Relaxed structures: amorphous SiO2/HfO2 with an oxide layer of 75% Zr and 25% Ba

Each slab has the added oxide between SiO2 below and HfO2 above. Learned potentials melted, quenched and relaxed it. DFT then relaxed only its middle, for up to 12 steps.

A slab (Ba2Hf24O110Si24Zr6), relaxed in r2SCAN:
166
Lattice="10.5 0 0 0 10.5 0 0 0 29" pbc="T T F"
O 3.287 2.171 5.123
O 3.533 9.895 5.068
O 1.272 0.677 5.156
O 3.229 7.18 5.417
O 9.991 2.781 5.51
O 2.45 4.68 5.634
Si 2.821 0.724 5.67
O 5.011 3.895 5.811
O 9.232 0.253 5.859
Si 0.002 1.269 5.917
O 7.404 2.807 5.967
Si 3.462 3.5 6.03
Si 3.416 8.642 6.098
Si 2.376 6.126 6.328
Si 8.826 3.444 6.438
O 8.62 5.064 6.537
O 0.836 6.633 6.49
Si 6.089 3.212 6.814
O 1.993 8.897 6.894
O 4.726 8.61 7.031
O 7.237 9.408 6.985
O 6.768 6.92 7.231
Si 8.752 9.887 7.159
O 3.221 0.674 7.277
O 9.786 8.64 7.331
Si 0.744 7.982 7.42
O 0.48 1.343 7.477
O 5.498 1.942 7.637
O 3.233 3.182 7.629
Si 6.188 8.374 7.649
Si 7.53 5.58 7.653
O 3.021 6.167 7.843
O 6.457 4.384 7.866
O 9.069 2.975 7.98
Si 3.953 1.817 8.178
O 8.807 0.345 8.478
Si 9.789 1.639 8.537
O 8.505 5.84 8.898
O 0.691 5.307 9.011
O 1.263 7.747 8.964
Si 1.996 6.249 9.197
O 6.156 8.69 9.249
O 3.769 1.515 9.713
Si 9.762 5.509 9.852
O 10.376 1.676 10.017
O 4.912 4.388 10.512
Ba 1.459 9.975 10.458
O 9.707 4.093 10.647
O 1.82 3.192 10.7
O 2.627 6.223 10.689
O 9.885 6.78 10.81
Si 5.981 8.53 10.871
Si 0.279 2.954 11.025
O 5.393 7.02 11.011
Zr 3.728 2.953 11.232
O 7.358 5.153 11.15
Si 5.763 5.485 11.311
O 4.889 9.582 11.474
O 7.394 8.685 11.663
O 10.031 9.091 12.208
Si 2.486 5.748 12.33
O 4.406 1.553 12.477
O 0.046 2.363 12.476
O 3.269 4.368 12.645
O 0.922 5.53 12.596
Si 8.472 9.339 12.717
O 2.597 10.149 12.707
Si 4.244 10.44 12.744
Si 7.502 4.876 12.772
Zr 10.081 6.962 12.789
O 8.118 0.381 12.907
O 5.878 5.244 12.981
O 7.698 3.371 13.229
O 8.581 5.864 13.389
O 3.011 6.861 13.382
Zr 9.001 1.943 13.687
O 8.552 8.485 14.114
O 4.837 10.019 14.167
Zr 1.513 10.351 14.517
O 0.543 7.447 14.689
O 0.043 1.163 14.805
Ba 4.452 3.822 14.997
O 2.76 1.104 15.207
Zr 2.64 6.971 15.402
O 8.452 2.078 15.622
O 2.578 9.034 15.714
Hf 9.48 7.814 15.831
O 2.127 5.06 15.861
O 4.565 6.574 15.941
O 9.248 5.803 16.105
Hf 4.248 10.458 16.065
O 0.15 9.697 16.212
O 5.372 1.605 16.302
O 7.099 7.066 16.332
O 6.871 4.354 16.581
Si 7.824 5.639 16.822
O 5.383 8.998 16.811
Hf 9.949 1.178 16.854
Si 5.572 7.423 16.889
Hf 7.067 2.295 17.037
O 0.89 2.441 17.27
O 8.072 0.494 17.6
Zr 1.726 4.143 17.568
O 2.523 7.33 17.641
O 10.132 7.761 17.756
Hf 1.334 9.15 17.919
O 3.581 3.659 18.008
O 8.838 3.015 18.072
O 3.195 10.215 18.071
O 8.059 6.061 18.404
O 5.478 6.959 18.49
O 10.403 10.461 18.616
O 6.321 2.527 18.942
O 1.088 5.453 19.057
O 6.422 9.905 19.427
Hf 8.422 10.234 19.423
Hf 10.053 6.741 19.53
Hf 2.783 6.815 19.524
Hf 4.643 3.405 19.706
Hf 4.534 10.203 19.674
Hf 8.037 3.364 19.781
O 1.154 8.039 19.761
Hf 6.818 6.571 19.939
O 6.339 4.715 20.103
O 3.933 1.566 20.227
O 8.559 8.189 20.155
O 8.559 1.491 20.33
O 3.608 5.097 20.278
O 3.764 8.452 20.264
O 8.92 5.146 20.373
O 5.001 3.245 21.909
O 10.254 3.24 21.925
O 5.002 6.747 21.905
O 10.253 6.742 21.926
O 5 10.248 21.908
O 10.252 10.238 21.923
O 2.476 3.245 22.107
O 7.727 3.248 22.114
O 2.473 6.745 22.102
O 7.729 6.75 22.114
O 2.473 10.242 22.104
O 7.725 10.251 22.115
Hf 3.593 1.494 22.39
Hf 8.844 1.498 22.409
Hf 3.592 4.997 22.389
Hf 8.844 4.998 22.41
Hf 3.592 8.495 22.387
Hf 8.844 8.5 22.408
Hf 1.013 3.241 23.504
Hf 6.254 3.249 23.497
Hf 1.012 6.743 23.504
Hf 6.254 6.75 23.494
Hf 1.011 10.241 23.503
Hf 6.252 10.25 23.497
O 2.163 1.491 23.922
O 4.962 1.501 23.865
O 7.404 1.501 23.932
O 10.221 1.492 23.878
O 2.159 4.996 23.922
O 4.961 5.002 23.864
O 7.401 5 23.927
O 10.216 4.99 23.883
O 2.16 8.489 23.922
O 4.961 8.499 23.861
O 7.401 8.501 23.928
O 10.216 8.498 23.881

A slab (Ba2Hf24O110Si24Zr6), relaxed in r2SCAN:
166
Lattice="10.5 0 0 0 10.5 0 0 0 29" pbc="T T F"
O 6.418 1.572 5.216
O 6.151 4.342 5.242
O 4.098 6.416 5.217
O 1.29 6.825 5.261
O 8.534 3.008 5.389
O 9.166 7.465 5.361
O 7.341 9.453 5.523
O 0.769 2.7 5.788
Si 6.956 3.012 5.785
Si 5.498 5.743 5.849
O 6.619 6.899 5.793
O 4.811 10.078 5.781
O 10.021 4.987 5.851
Si 6.309 0.128 5.975
Si 10.364 6.546 5.991
Si 2.75 7.057 5.956
Si 7.791 7.989 6.076
O 2.642 0.963 6.246
Si 9.867 3.431 6.196
O 2.774 8.665 6.187
Si 3.431 10.082 6.61
Si 2.055 2.389 6.744
O 3.116 3.634 6.764
O 2.64 6.227 7.35
O 6.863 2.955 7.418
O 5.06 5.32 7.356
O 6.517 0.387 7.56
O 10.346 6.828 7.602
Si 3.524 4.917 7.709
O 8.091 8.083 7.683
O 9.66 3.035 7.771
O 3.594 10.123 8.216
O 1.585 2.335 8.302
Si 6.589 1.735 8.446
Si 9.029 7.041 8.523
O 8.13 5.674 8.696
O 5.046 1.7 9.08
Si 0.19 2.593 9.053
O 3.167 4.625 9.2
Si 4.42 0.253 9.431
O 7.463 1.964 9.815
O 5.86 4.472 9.845
Si 6.922 5.696 9.835
O 5.545 9.648 9.781
O 10.252 1.299 9.912
O 6.018 7.066 9.87
O 9.424 7.364 10.052
O 0.781 3.684 10.168
O 1.007 9.531 10.341
Si 2.28 4.272 10.483
O 8.629 9.832 10.535
O 3.545 8.204 10.636
Si 5.213 8.285 10.618
O 3.342 0.313 10.66
Si 10.141 10.382 10.767
Si 2.49 9.434 11.031
O 3.517 3.351 11.2
Si 5.027 4.064 11.184
O 7.852 5.566 11.193
O 2.209 5.549 11.416
Si 7.324 2.106 11.481
Si 9.007 6.711 11.483
O 5.976 3.005 11.914
O 6.66 0.76 12.09
O 5.803 8.568 12.081
O 5.006 5.317 12.2
O 10.347 6.229 12.198
O 8.548 2.692 12.306
Zr 7.602 9.529 12.272
O 10.085 10.34 12.432
O 8.29 7.658 12.573
O 2.325 9.508 12.605
Zr 3.255 5.725 13.117
Ba 4.074 1.239 13.461
Si 0.287 6.494 13.75
O 1.271 1.363 13.89
O 2.316 4.073 13.854
Ba 7.402 4.569 13.933
O 1.852 6.819 13.922
Zr 0.87 9.872 13.999
Zr 0.293 3.036 14.306
O 10.257 7.94 14.337
O 7.674 9.822 14.406
O 10.22 5.162 14.489
O 4.291 5.671 15.039
O 6.587 2.282 15.092
O 2.563 9.519 15.189
O 9.277 2.397 15.437
Zr 8.453 8.193 15.445
O 6.917 6.936 15.508
Hf 7.91 0.908 15.738
O 3.936 2.631 15.745
O 10.015 10.127 15.657
Zr 2.865 4.301 15.854
O 1.096 3.18 16.13
O 6.634 4.566 16.744
Hf 5.446 6.263 16.723
Si 3.079 9.364 16.681
Hf 5.589 2.819 16.833
O 9.913 7.623 17.075
O 4.025 8.062 17.149
O 8.015 9.186 17.139
O 3.588 0.312 17.222
O 6.472 1.027 17.232
O 1.957 5.621 17.159
O 4.237 4.539 17.485
O 9.204 4.544 17.466
O 8.943 1.027 17.623
Hf 10.229 9.766 17.637
Hf 10.23 2.708 17.656
O 1.732 9.005 17.676
Hf 0.078 5.991 18
O 0.898 0.99 18.24
O 6.631 6.569 18.449
O 0.958 3.85 18.747
Hf 7.695 4.685 18.817
Hf 2.776 0.953 18.927
O 6.456 2.998 18.862
Hf 7.447 1.215 19.044
Hf 2.769 4.664 19
Hf 7.637 8.314 19.027
Hf 2.84 7.869 19.066
O 3.586 2.735 19.358
O 8.968 2.808 19.433
O 9.042 6.257 19.45
O 1.357 6.533 19.43
O 9.331 9.526 19.441
O 6.605 9.868 19.411
O 3.989 6.306 19.483
O 3.576 9.728 19.583
O 2.658 1.044 21.128
O 7.908 1.044 21.131
O 2.658 4.546 21.129
O 7.908 4.544 21.131
O 2.659 8.043 21.128
O 7.908 8.042 21.13
O 5.187 1.043 21.326
O 10.435 1.041 21.331
O 5.187 4.542 21.326
O 10.436 4.54 21.329
O 5.186 8.043 21.325
O 10.436 8.041 21.328
Hf 4.075 2.793 21.612
Hf 9.324 2.79 21.617
Hf 4.074 6.293 21.611
Hf 9.324 6.29 21.616
Hf 4.075 9.794 21.613
Hf 9.325 9.789 21.616
Hf 1.411 1.04 22.716
Hf 6.66 1.041 22.716
Hf 1.412 4.54 22.716
Hf 6.661 4.542 22.716
Hf 1.413 8.039 22.715
Hf 6.66 8.042 22.715
O 0.266 2.79 23.144
O 2.707 2.792 23.084
O 5.515 2.794 23.139
O 7.956 2.793 23.09
O 0.268 6.29 23.141
O 2.708 6.293 23.087
O 5.516 6.293 23.137
O 7.957 6.293 23.09
O 0.266 9.789 23.141
O 2.708 9.792 23.085
O 5.515 9.793 23.138
O 7.957 9.791 23.088

A slab (Ba2Hf24O110Si24Zr6), relaxed in r2SCAN:
166
Lattice="10.5 0 0 0 10.5 0 0 0 29" pbc="T T F"
O 5.259 4.156 5.239
O 2.559 4.74 5.17
O 4.433 6.752 5.184
O 10.474 4.151 5.507
Si 4.066 5.213 5.617
O 2.59 8.597 5.616
O 5.955 1.586 5.724
O 5.133 9.379 5.679
O 7.864 3.404 5.917
O 10.284 9.016 5.894
Si 4.122 8.143 6.023
Si 6.244 3.152 6.104
Si 1.242 4.993 6.121
O 0.971 6.608 6.153
O 7.634 10.082 6.181
Si 6.064 0.06 6.338
Si 1.165 8.214 6.324
Si 9.262 3.897 6.582
Si 8.955 9.348 6.82
O 3.843 5.244 7.216
O 9.126 5.378 7.223
O 8.441 7.936 7.394
O 5.896 3.523 7.65
O 4.256 7.725 7.621
O 1.379 4.453 7.673
O 5.434 0.229 7.838
O 9.848 2.943 7.796
O 1.408 8.662 7.857
O 6.817 6.023 7.997
O 9.446 10.3 8.034
Si 8.358 6.497 8.074
Si 3.867 6.323 8.41
O 1.359 0.717 8.649
Si 6.134 4.733 8.711
Si 0.545 3.571 8.77
O 3.768 1.737 9.007
O 2.454 6.613 9.016
Si 0.006 10.495 9.194
Si 5.105 0.884 9.28
O 4.909 5.573 9.453
Si 1.53 7.996 9.484
Si 2.326 1.495 9.671
O 8.706 6.627 9.656
O 1.573 2.901 9.816
O 10.202 4.508 9.808
O 7.099 4.2 9.902
O 0.389 9.203 10.021
O 9.663 1.077 10.084
O 6.094 1.872 10.095
O 2.829 8.635 10.29
O 4.889 10.135 10.319
Si 9.967 5.924 10.516
O 0.669 6.926 10.458
Ba 6.373 7.768 10.896
Si 6.782 3.036 10.998
O 2.593 0.687 11.067
Si 3.47 9.802 11.15
Si 9.059 1.032 11.555
O 7.987 2.267 11.758
O 8.306 10.098 11.85
O 9.45 5.716 12.038
O 6.023 3.814 12.202
O 10.265 1.316 12.545
O 3.891 9.266 12.59
O 5.241 6.448 12.859
O 3.699 4.178 13.185
Si 5.154 4.848 13.199
O 8.64 7.835 13.23
O 6.43 9.129 13.314
Si 8.037 9.338 13.309
Si 9.523 6.476 13.487
O 0.493 6.876 13.985
Zr 4.762 8.197 14.144
O 2.576 1.702 14.23
Zr 0.562 1.753 14.248
O 8.608 10.344 14.412
O 8.855 5.448 14.572
Ba 6.479 1.856 14.747
O 5.726 4.569 14.716
O 0.865 3.74 14.822
Zr 2.923 3.937 15.023
O 3.064 6.017 15.085
O 2.897 8.783 15.076
O 0.901 0.174 15.466
Hf 1.667 7.317 15.516
O 5.999 7.334 15.522
O 9.528 2.056 15.591
Zr 3.039 0.378 15.681
O 5.054 9.906 15.718
O 4.106 2.422 16.013
Zr 9.569 4.17 15.95
Hf 9.44 10.422 16.327
O 7.584 3.582 16.48
Zr 6.401 5.488 16.491
O 0.032 8.275 16.464
O 7.886 9.229 16.682
O 2.727 4.292 17.103
Hf 6.072 8.705 17.108
O 0.201 5.063 17.269
O 8.057 6.079 17.414
O 2.573 0.922 17.539
O 2.238 7.259 17.705
O 8.339 1.092 17.773
O 5.344 6.777 17.834
Hf 3.638 2.715 18.045
O 5.405 1.588 18.112
O 5.693 4.206 18.14
O 10.429 10.223 18.203
Hf 7.24 2.695 18.332
Hf 0.272 8.165 18.396
O 4.268 9.191 18.394
Hf 1.558 4.768 18.772
Si 3.1 8.144 18.81
O 1.45 2.819 18.872
O 6.699 9.523 19.013
O 8.453 3.951 19.204
Hf 8.607 5.886 19.338
O 9.062 8.378 19.348
O 1.895 9.117 19.348
Hf 1.45 0.783 19.366
O 3.469 4.34 19.497
Hf 5.043 5.635 19.485
Hf 8.608 10.377 19.486
Hf 5.239 0.248 19.573
O 0.141 6.324 19.602
O 3.546 7.05 19.932
O 3.432 1.317 19.957
O 10.177 1.22 20.117
O 6.983 1.382 20.056
O 6.84 6.455 20.065
O 1.625 0.171 21.672
O 5.124 0.172 21.672
O 8.627 0.171 21.672
O 1.624 5.422 21.67
O 5.125 5.422 21.671
O 8.626 5.422 21.669
O 1.625 2.697 21.864
O 5.125 2.697 21.866
O 8.623 2.697 21.864
O 1.624 7.949 21.862
O 5.125 7.948 21.865
O 8.624 7.948 21.864
Hf 3.374 1.582 22.155
Hf 6.874 1.583 22.155
Hf 10.373 1.582 22.154
Hf 3.374 6.833 22.153
Hf 6.874 6.833 22.153
Hf 10.374 6.832 22.152
Hf 1.625 4.168 23.253
Hf 5.125 4.169 23.254
Hf 8.625 4.169 23.253
Hf 1.625 9.418 23.254
Hf 5.126 9.419 23.255
Hf 8.626 9.418 23.255
O 3.375 0.212 23.63
O 6.874 0.211 23.629
O 10.375 0.213 23.629
O 3.374 5.463 23.627
O 6.877 5.462 23.627
O 10.374 5.463 23.627
O 3.375 3.021 23.68
O 6.874 3.02 23.682
O 10.374 3.021 23.677
O 3.374 8.271 23.679
O 6.875 8.27 23.681
O 10.375 8.27 23.678

A slab (Ba2Hf24O110Si24Zr6), relaxed in r2SCAN:
166
Lattice="10.5 0 0 0 10.5 0 0 0 29" pbc="T T F"
O 8.712 0.802 5.068
O 3.571 0.845 5.235
O 0.924 1.578 5.183
O 3.072 6.178 5.224
O 9.361 3.34 5.31
O 2.744 3.464 5.324
O 8.337 8.736 5.51
O 6.132 10.405 5.466
Si 9.87 1.815 5.648
O 0.664 5.128 5.631
O 8.807 6.131 5.72
O 4.128 8.732 5.694
Si 2.43 1.911 5.752
Si 7.721 10.218 5.812
Si 2.249 4.91 5.872
Si 4.583 10.281 5.993
Si 9.651 4.77 6.054
Si 3.612 7.319 6.28
Si 8.448 7.494 6.55
O 4.711 6.505 7.158
O 7.008 7.413 7.244
O 9.931 1.533 7.251
O 2.352 7.602 7.29
O 2.51 1.845 7.379
O 7.852 10.403 7.424
O 2.392 4.998 7.497
O 4.439 0.126 7.596
O 9.295 4.494 7.626
O 9.434 7.773 7.828
O 7.606 2.42 7.92
O 6.715 4.896 8.008
Si 6.062 6.389 8.019
Si 8.604 1.15 8.105
Si 2.115 6.365 8.329
Si 3.667 1.329 8.398
Si 7.96 3.932 8.379
O 4.771 2.489 8.774
O 0.64 6.296 8.984
Si 10.027 7.428 9.282
O 5.692 6.912 9.522
O 9.193 0.905 9.582
O 3.108 6.387 9.6
O 2.947 0.758 9.74
O 8.294 3.905 9.942
O 0.351 8.63 10.029
Si 4.937 3.067 10.29
O 5.032 4.658 10.349
O 8.866 7.005 10.346
Si 4.506 6.184 10.376
O 0.945 2.195 10.744
O 6.302 2.343 10.803
Si 10.019 1.378 10.902
Si 2.465 1.615 11.042
O 3.577 2.796 11.157
Si 7.686 3.115 11.231
Si 0.402 9.045 11.597
O 10.498 0.092 11.718
O 8.931 2.199 11.764
O 4.182 6.661 11.882
Si 8.66 7.19 11.967
O 7.254 4.122 12.328
O 2.558 0.784 12.414
O 7.214 7.828 12.393
O 9.698 8.347 12.46
O 1.616 8.629 12.554
O 9.077 5.873 12.776
Ba 1.021 4.972 13.421
Si 4.494 6.572 13.478
O 5.535 5.392 13.742
Si 6.773 8.258 13.941
Si 2.421 1.225 13.992
Zr 7.504 5.058 14.025
O 5.159 7.985 13.978
O 2.131 2.791 14.086
O 3.228 6.25 14.445
Zr 0.859 8.719 14.49
O 7.137 9.681 14.576
O 1.471 0.213 14.834
O 3.851 0.884 14.802
O 7.55 7.073 14.778
O 7.067 3.371 14.937
O 0.363 6.842 15.034
Ba 4.53 3.36 15.214
O 9.708 9.006 15.639
O 2.458 8.518 15.718
O 9.255 1.325 15.84
O 8.892 4.984 15.76
Hf 9.151 7.012 16.136
Zr 8.067 10.238 16.31
Zr 8.352 2.949 16.415
Zr 3.41 10.19 16.358
Zr 3.668 6.996 16.517
O 5.035 5.436 16.558
O 6.847 1.51 16.727
O 4.772 8.678 16.804
O 7.681 8.268 17.07
O 2.186 7.074 17.932
O 1.906 10.232 17.907
O 4.354 0.42 18.032
O 2.056 2.823 17.993
O 9.936 7.09 18.044
O 9.769 2.84 18.064
O 4.686 3.205 18.217
O 9.802 10.211 18.244
O 7.272 3.587 18.385
Hf 5.696 4.987 18.394
O 6.958 10.222 18.414
Hf 0.761 1.474 18.496
O 4.641 6.82 18.495
Hf 6.22 8.264 18.52
Hf 0.794 8.57 18.528
Hf 6.008 1.615 18.585
O 7.194 6.32 18.773
Hf 3.179 3.2 19.664
Hf 8.792 3.174 19.766
Hf 3.156 6.66 19.843
Hf 8.848 6.842 19.776
Hf 3.425 10.3 19.805
Hf 8.519 10.265 19.828
O 2.226 4.96 19.883
O 7.496 1.568 20.002
O 2.196 8.568 19.991
O 2.116 1.396 20.053
O 7.581 8.464 20.062
O 4.838 8.786 20.148
O 10.024 1.527 20.239
O 4.775 4.98 20.219
O 9.583 5.01 20.22
O 10.099 8.516 20.229
O 4.72 1.496 20.278
O 3.581 3.271 21.899
O 8.835 3.289 21.899
O 3.586 6.76 21.905
O 8.838 6.788 21.897
O 3.58 10.283 21.908
O 8.833 10.277 21.907
O 0.858 3.282 22.101
O 6.11 3.28 22.087
O 0.865 6.783 22.098
O 6.111 6.776 22.088
O 0.859 10.279 22.113
O 6.105 10.281 22.102
Hf 4.989 1.531 22.389
Hf 10.246 1.532 22.391
Hf 4.99 5.026 22.383
Hf 10.246 5.035 22.384
Hf 4.997 8.525 22.386
Hf 10.246 8.529 22.396
Hf 2.33 3.278 23.488
Hf 7.574 3.284 23.479
Hf 2.329 6.774 23.49
Hf 7.579 6.779 23.479
Hf 2.33 10.278 23.497
Hf 7.577 10.281 23.487
O 8.866 5.038 23.85
O 1.179 1.532 23.921
O 3.62 1.531 23.865
O 6.427 1.537 23.912
O 8.866 1.538 23.853
O 1.176 5.032 23.917
O 3.619 5.017 23.859
O 6.425 5.031 23.908
O 1.181 8.524 23.927
O 3.621 8.521 23.853
O 6.43 8.527 23.911
O 8.869 8.53 23.863

A slab (Ba2Hf24O110Si24Zr6), relaxed in r2SCAN:
166
Lattice="10.5 0 0 0 10.5 0 0 0 29" pbc="T T F"
O 4.519 5.859 5.033
O 4.384 8.617 5.135
O 6.736 7.377 5.172
O 4.951 3.143 5.367
O 8.844 5.83 5.51
O 5.227 0.574 5.569
Si 5.155 7.275 5.556
O 8.979 3.137 5.709
O 2.621 10.382 5.822
O 0.638 4.596 5.966
Si 4.517 4.554 6.024
Si 4.161 9.939 6.041
Si 8.043 7.101 6.107
O 8.569 0.456 6.215
Si 9.541 4.578 6.226
O 9.036 8.365 6.169
O 1.422 2.11 6.277
Si 5.426 1.963 6.384
Si 8.461 1.982 6.731
O 3.075 4.313 6.717
Si 1.624 3.633 6.831
Si 1.598 0.597 6.857
O 6.899 2.22 6.95
Si 9.264 9.726 7.005
O 0.322 10.137 7.05
O 5.689 4.797 7.131
O 5.017 7.252 7.182
O 7.51 6.721 7.604
O 4.508 1.939 7.738
O 4.37 9.854 7.681
O 9.303 4.631 7.859
Si 6.006 6.187 7.903
O 9.339 2.092 8.112
O 2.257 0.732 8.336
O 1.1 3.578 8.384
Si 3.866 0.668 8.522
O 8.564 9.489 8.473
Si 10.008 3.449 8.744
O 5.648 6.137 9.479
O 2.996 6.428 9.773
Si 8.204 10.104 9.943
O 4.436 0.445 10.046
O 7.736 1.103 10.102
O 9.587 3.556 10.304
Si 4.458 6.777 10.382
O 0.884 8.087 10.439
O 4.449 8.397 10.38
O 6.849 9.261 10.408
O 0.725 5.468 10.467
Si 1.704 6.722 10.726
Si 5.343 9.669 10.752
O 9.428 9.776 10.989
O 1.533 0.008 11.231
Si 10.272 4.591 11.387
Si 0.43 9.315 11.418
O 4.638 6.298 11.923
O 9.141 5.562 12.054
Zr 3.157 0.569 12.179
Ba 7.692 2.236 12.158
O 2.197 6.753 12.238
O 3.349 2.511 12.333
O 5.08 10.134 12.292
O 0.369 3.659 12.536
O 0.469 8.912 12.994
Si 3.551 6.339 13.208
O 7.14 4.686 13.345
Si 8.482 5.623 13.531
O 2.874 4.893 13.631
Si 3.373 3.373 13.703
O 2.654 0.098 13.973
O 4.962 3.414 14.111
O 3.271 7.678 14.143
O 9.387 1.83 14.229
O 8.101 7.045 14.189
O 5.032 6.032 14.349
Hf 0.158 3.285 14.505
Si 5.916 4.695 14.474
Zr 1.617 8.788 14.633
O 2.238 2.717 14.718
O 9.531 5.011 14.655
Ba 5.546 8.627 14.756
O 0.628 10.486 15.628
O 4.436 1.372 15.8
O 6.721 4.409 15.833
O 0.388 7.749 15.816
Zr 9.14 0.591 15.896
O 7.191 1.363 15.984
Zr 9.042 7.127 16.047
Zr 2.444 0.979 16.095
O 8.156 9.229 16.081
O 3.239 9.466 16.218
O 0.193 2.804 16.445
Si 5.752 1.316 16.692
O 7.353 6.845 17.188
O 9.415 5.499 17.526
O 5.679 10.378 17.543
Hf 7.423 4.645 17.679
O 2.509 2.434 17.843
O 9.515 0.408 17.863
O 5.576 2.409 17.944
O 1.952 0.045 18.014
Zr 0.281 3.947 18.136
O 2.123 5.022 18.061
O 5.421 5.089 18.087
O 5.35 7.982 18.076
Hf 7.217 8.889 18.064
O 1.987 7.981 18.23
O 9.238 8.158 18.155
Hf 3.681 9.146 18.219
O 8.778 3.124 18.273
Hf 3.826 3.949 18.498
Hf 0.369 9.33 18.562
O 7.416 0.075 19.408
O 3.923 0.149 19.609
Hf 2.131 1.33 19.597
Hf 9.002 1.517 19.555
O 7.433 5.435 19.592
Hf 2.039 6.492 19.609
Hf 5.531 6.54 19.574
Hf 9.105 6.611 19.573
Hf 5.741 1.209 19.663
O 0.233 5.425 19.747
O 0.42 2.694 19.823
O 3.786 5.384 19.942
O 0.353 0.178 20.006
O 3.796 7.896 20.037
O 7.266 7.932 19.952
O 3.838 2.677 20.08
O 0.307 7.941 20.105
O 7.24 2.502 20.175
O 2.072 1.515 21.725
O 5.564 1.513 21.726
O 9.059 1.512 21.727
O 2.068 6.771 21.7
O 5.562 6.766 21.704
O 9.06 6.768 21.701
O 2.068 4.041 21.91
O 5.564 4.039 21.92
O 9.065 4.038 21.915
O 2.071 9.298 21.898
O 5.573 9.296 21.901
O 9.068 9.296 21.899
Hf 0.317 2.927 22.207
Hf 3.816 2.923 22.212
Hf 7.313 2.925 22.213
Hf 0.319 8.181 22.178
Hf 3.82 8.179 22.18
Hf 7.319 8.178 22.182
Hf 2.071 0.257 23.302
Hf 5.571 0.257 23.305
Hf 9.069 0.257 23.304
Hf 2.068 5.519 23.289
Hf 5.564 5.519 23.296
Hf 9.066 5.519 23.291
O 0.315 6.811 23.65
O 0.318 1.552 23.677
O 3.818 1.551 23.686
O 7.313 1.553 23.688
O 0.318 4.371 23.725
O 3.813 4.369 23.732
O 7.316 4.372 23.73
O 3.813 6.811 23.657
O 7.313 6.811 23.659
O 0.32 9.609 23.716
O 3.822 9.607 23.716
O 7.323 9.608 23.721
